KNaLiCu3P2 (R3m)

This crystal was built from KNa2Au3P2 (R-3m; itself a constructed crystal) by replacing 50% of the Na by Li in an ordered pattern, then replacing Au by Cu.

VASP relaxed the cell in r2SCAN, with PBE PAW potentials (Li_sv, Na_pv, P, K_sv, Cu), a 520 eV cutoff, Gaussian smearing of 0.02 eV. That geometry also served for the hybrid HSE06 (Quantum ESPRESSO). A copy was also relaxed with PBEsol (VASP).

Computing times, on virtual CPUs of a shared Intel Xeon server
Method | k-points | One run
r2SCAN (VASP) | 6×6×6 | not given
PBEsol (VASP) | 6×6×6 | not given
MS2 (VASP) | 6×6×6 | not given
SOGGA11-X (VASP) | 3×3×3 | not given
HSE06 (Quantum ESPRESSO) | 3×3×3 | 13 min on 16 CPUs
One run is the wall time to compute the 8-atom cell from scratch, at fixed geometry with those k-points, plus any analysis of its bands, orbitals and charges, which differs between methods.

The HSE06 k-mesh misses a band edge, which was reached by a step of 0.13 eV along the r2SCAN bands. The formation energy's elemental references include orthorhombic P. Optical values are for the mean permittivity over polarisations, from direct transitions, broadened by 0.1 eV or more, and lack excitons, local fields and phonons. They have a k-mesh of their own (10×10×10), which can leave them a few per cent off. For HSE06 they come from the transitions of r2SCAN, all moved by the difference between the direct gaps, which can jump by a few tenths of an eV where that gap changes its k-point or its bands. The onset of absorption is not the band gap. In tests on known crystals, it was typically 23% too low in PBEsol and 8% too low in r2SCAN, but 9% too high with the hybrid HSE06.

The crystal is trigonal (R3m). Its primitive cell in fractional coordinates:
a, b, c = 7.103, 7.103, 7.103 Å; α, β, γ = 42.55°, 42.55°, 42.55°
Li 0.4153 0.4153 0.4153
Na 0.5898 0.5898 0.5898
P 0.2523 0.2523 0.2523
P 0.7459 0.7459 0.7459
K 0.0007 0.0007 0.0007
Cu 0.9989 0.9989 0.4984
Cu 0.4984 0.9989 0.9989
Cu 0.9989 0.4984 0.9989

At 0 K, PBEsol finds no imaginary vibration at the zone centre.

Property | r2SCAN | HSE06 | PBEsol
Band gap (eV) | 0.58 | 1.21 | 0.35
Formation energy (eV/atom) | −0.440 | n/a | −0.344
Volume per atom (Å³) | 18.55 | n/a | 18.19
Onset of strong absorption (10 per μm), in eV | 1.36 | 1.82 | 1.13

In r2SCAN the gap is direct; the valence edge is mainly Cu d and P p; the conduction edge is mainly Cu p. SOGGA11-X typically makes a semiconductor's gap 1.6 eV too wide. The hybrid SOGGA11-X in the program VASP disagrees on the band gap, giving 2.86 eV.